Relaxed structures from a DFT study of MoOBr3 adsorbed on Mo(111)

They can include metastable forms and reference structures, such as a clean host or a free molecule. Learned potentials proposed many of the starting structures, and made any amorphous part.

A slab (Br3Mo85O), relaxed in rev-vdW-DF2 with the first 42 atoms held:
89
Lattice="11.7814 0 0 -5.8907 10.203 0 0 0 25" pbc="T T F"
Mo 9.257 0.486 6
Mo 1.683 1.943 6
Mo 5.891 3.401 6
Mo -1.683 4.859 6
Mo 2.525 6.316 6
Mo 6.732 7.774 6
Mo -0.841 9.231 6
Mo 6.732 0.972 6.909
Mo -0.841 2.429 6.909
Mo 3.366 3.887 6.909
Mo 7.574 5.344 6.909
Mo 0 6.802 6.909
Mo 4.208 8.26 6.909
Mo -3.366 9.717 6.909
Mo 0 0 7.818
Mo 4.208 1.458 7.818
Mo 8.415 2.915 7.818
Mo 0.842 4.373 7.818
Mo 5.049 5.83 7.818
Mo -2.525 7.288 7.818
Mo 1.683 8.745 7.818
Mo 9.257 0.486 8.727
Mo 1.683 1.943 8.727
Mo 5.891 3.401 8.727
Mo -1.683 4.859 8.727
Mo 2.525 6.316 8.727
Mo 6.732 7.774 8.727
Mo -0.841 9.231 8.727
Mo 6.732 0.972 9.636
Mo -0.841 2.429 9.636
Mo 3.366 3.887 9.636
Mo 7.574 5.344 9.636
Mo 0 6.802 9.636
Mo 4.208 8.26 9.636
Mo -3.366 9.717 9.636
Mo 0 0 10.545
Mo 4.208 1.458 10.545
Mo 8.415 2.915 10.545
Mo 0.842 4.373 10.545
Mo 5.049 5.83 10.545
Mo -2.525 7.288 10.545
Mo 1.683 8.745 10.545
Mo 9.254 0.485 11.465
Mo 1.686 1.944 11.466
Mo 5.888 3.405 11.465
Mo -1.692 4.863 11.469
Mo 2.532 6.317 11.474
Mo 6.734 7.771 11.456
Mo -0.843 9.227 11.472
Mo 6.74 0.957 12.373
Mo -0.85 2.43 12.382
Mo 3.364 3.885 12.384
Mo 7.573 5.354 12.377
Mo 0.004 6.787 12.387
Mo 4.207 8.263 12.398
Mo -3.38 9.718 12.38
Mo 4.206 1.435 13.29
Mo 8.395 2.928 13.298
Mo 0.838 4.364 13.292
Mo 5.051 5.841 13.317
Mo -2.55 7.293 13.31
Mo 1.708 8.741 13.308
Mo 5.88 10.2 13.267
Mo 1.666 1.919 14.24
Mo 5.882 3.367 14.179
Mo 6.728 7.797 14.242
Mo -0.847 9.188 14.222
Mo 9.305 0.472 14.264
Mo -1.693 4.842 14.257
Mo 2.541 6.31 14.258
Mo 6.735 0.956 14.993
Mo -0.877 2.461 15.019
Mo 3.366 3.845 15.001
Mo 0.018 6.779 15.009
Mo 7.574 5.341 15.106
Mo -3.358 9.764 15.084
Mo 4.174 8.249 15.165
Mo 0.83 4.373 15.741
Mo 4.24 1.466 15.765
Mo 8.342 2.872 15.8
Mo 5.047 5.731 15.83
Mo -2.476 7.23 15.822
Mo 1.638 8.766 15.771
Mo -0.037 0.17 15.886
Mo 6.671 7.98 16.774
O 4.803 7.376 16.99
Br 7.048 4.516 17.605
Br -2.807 9.025 17.689
Br 5.686 10.019 18.391

A slab (Br3Mo85O), relaxed in rev-vdW-DF2 with the first 42 atoms held:
89
Lattice="11.7814 0 0 -5.8907 10.203 0 0 0 25" pbc="T T F"
Mo 9.257 0.486 6
Mo 1.683 1.943 6
Mo 5.891 3.401 6
Mo -1.683 4.859 6
Mo 2.525 6.316 6
Mo 6.732 7.774 6
Mo -0.841 9.231 6
Mo 6.732 0.972 6.909
Mo -0.841 2.429 6.909
Mo 3.366 3.887 6.909
Mo 7.574 5.344 6.909
Mo 0 6.802 6.909
Mo 4.208 8.26 6.909
Mo -3.366 9.717 6.909
Mo 0 0 7.818
Mo 4.208 1.458 7.818
Mo 8.415 2.915 7.818
Mo 0.842 4.373 7.818
Mo 5.049 5.83 7.818
Mo -2.525 7.288 7.818
Mo 1.683 8.745 7.818
Mo 9.257 0.486 8.727
Mo 1.683 1.943 8.727
Mo 5.891 3.401 8.727
Mo -1.683 4.859 8.727
Mo 2.525 6.316 8.727
Mo 6.732 7.774 8.727
Mo -0.841 9.231 8.727
Mo 6.732 0.972 9.636
Mo -0.841 2.429 9.636
Mo 3.366 3.887 9.636
Mo 7.574 5.344 9.636
Mo 0 6.802 9.636
Mo 4.208 8.26 9.636
Mo -3.366 9.717 9.636
Mo 0 0 10.545
Mo 4.208 1.458 10.545
Mo 8.415 2.915 10.545
Mo 0.842 4.373 10.545
Mo 5.049 5.83 10.545
Mo -2.525 7.288 10.545
Mo 1.683 8.745 10.545
Mo 9.256 0.488 11.469
Mo 1.675 1.951 11.469
Mo 5.901 3.393 11.469
Mo -1.684 4.859 11.454
Mo 2.514 6.314 11.468
Mo 6.734 7.782 11.464
Mo -0.834 9.231 11.469
Mo 6.732 0.966 12.394
Mo -0.846 2.429 12.398
Mo 3.371 3.876 12.389
Mo 7.572 5.352 12.39
Mo -0.016 6.804 12.381
Mo 4.21 8.245 12.384
Mo -3.367 9.718 12.377
Mo 5.073 5.827 13.232
Mo 11.758 0.006 13.301
Mo 4.201 1.456 13.289
Mo 8.406 2.928 13.31
Mo 0.822 4.381 13.31
Mo -2.535 7.281 13.267
Mo 1.688 8.723 13.295
Mo 9.239 0.448 14.247
Mo 5.881 3.434 14.245
Mo -1.685 4.882 14.243
Mo 2.548 6.271 14.214
Mo 6.753 7.733 14.248
Mo -0.855 9.202 14.25
Mo 1.679 1.931 14.259
Mo 6.712 0.939 15.002
Mo 3.401 3.89 15.02
Mo 4.217 8.206 15.007
Mo -3.386 9.732 15
Mo -0.857 2.415 15.078
Mo 0.003 6.838 15.089
Mo 7.518 5.349 15.162
Mo 4.192 1.458 15.736
Mo 11.745 0 15.756
Mo 8.412 2.827 15.8
Mo 0.858 4.258 15.81
Mo 1.71 8.755 15.764
Mo 4.997 5.847 15.901
Mo -2.576 7.464 15.877
Mo -1.731 5.024 16.77
O 8.171 4.44 16.965
Br 0.575 6.076 17.666
Br 4.888 5.905 18.328
Br -2.712 7.069 18.367

A slab (Br3Mo85O), relaxed in rev-vdW-DF2 with the first 42 atoms held:
89
Lattice="11.7814 0 0 -5.8907 10.203 0 0 0 25" pbc="T T F"
Mo 9.257 0.486 6
Mo 1.683 1.943 6
Mo 5.891 3.401 6
Mo -1.683 4.859 6
Mo 2.525 6.316 6
Mo 6.732 7.774 6
Mo -0.841 9.231 6
Mo 6.732 0.972 6.909
Mo -0.841 2.429 6.909
Mo 3.366 3.887 6.909
Mo 7.574 5.344 6.909
Mo 0 6.802 6.909
Mo 4.208 8.26 6.909
Mo -3.366 9.717 6.909
Mo 0 0 7.818
Mo 4.208 1.458 7.818
Mo 8.415 2.915 7.818
Mo 0.842 4.373 7.818
Mo 5.049 5.83 7.818
Mo -2.525 7.288 7.818
Mo 1.683 8.745 7.818
Mo 9.257 0.486 8.727
Mo 1.683 1.943 8.727
Mo 5.891 3.401 8.727
Mo -1.683 4.859 8.727
Mo 2.525 6.316 8.727
Mo 6.732 7.774 8.727
Mo -0.841 9.231 8.727
Mo 6.732 0.972 9.636
Mo -0.841 2.429 9.636
Mo 3.366 3.887 9.636
Mo 7.574 5.344 9.636
Mo 0 6.802 9.636
Mo 4.208 8.26 9.636
Mo -3.366 9.717 9.636
Mo 0 0 10.545
Mo 4.208 1.458 10.545
Mo 8.415 2.915 10.545
Mo 0.842 4.373 10.545
Mo 5.049 5.83 10.545
Mo -2.525 7.288 10.545
Mo 1.683 8.745 10.545
Mo 9.256 0.484 11.46
Mo 1.682 1.946 11.468
Mo 5.885 3.408 11.47
Mo -1.677 4.857 11.464
Mo 2.525 6.315 11.477
Mo 6.732 7.77 11.469
Mo -0.838 9.231 11.467
Mo 6.723 0.982 12.316
Mo -0.84 2.441 12.38
Mo 3.369 3.877 12.395
Mo 7.561 5.33 12.396
Mo 0.013 6.806 12.398
Mo 4.204 8.248 12.4
Mo -3.372 9.721 12.389
Mo 4.22 1.465 13.289
Mo 8.392 2.898 13.273
Mo 0.859 4.377 13.314
Mo 5.041 5.819 13.32
Mo -2.526 7.273 13.295
Mo 1.679 8.771 13.31
Mo 5.885 10.199 13.293
Mo 9.282 0.527 14.187
Mo 1.696 1.964 14.242
Mo -1.691 4.849 14.22
Mo 6.721 7.783 14.243
Mo -0.887 9.235 14.203
Mo 5.884 3.357 14.285
Mo 2.526 6.325 14.271
Mo 6.748 0.936 14.986
Mo -0.85 2.433 15.012
Mo 7.583 5.348 15.035
Mo 0.025 6.833 15.025
Mo 4.187 8.273 15.034
Mo -3.395 9.68 15.01
Mo 3.34 3.907 15.11
Mo 0.008 0.008 15.742
Mo -2.514 7.251 15.749
Mo 0.761 4.375 15.772
Mo 5.094 5.878 15.794
Mo 1.673 8.81 15.845
Mo 3.999 1.441 15.917
Mo 8.505 3.093 15.937
O 7.053 0.253 16.939
Mo 6.233 2.099 17.044
Br 4.401 4.177 17.69
Br 4.254 0.682 18.362
Br 8.182 3.233 18.486
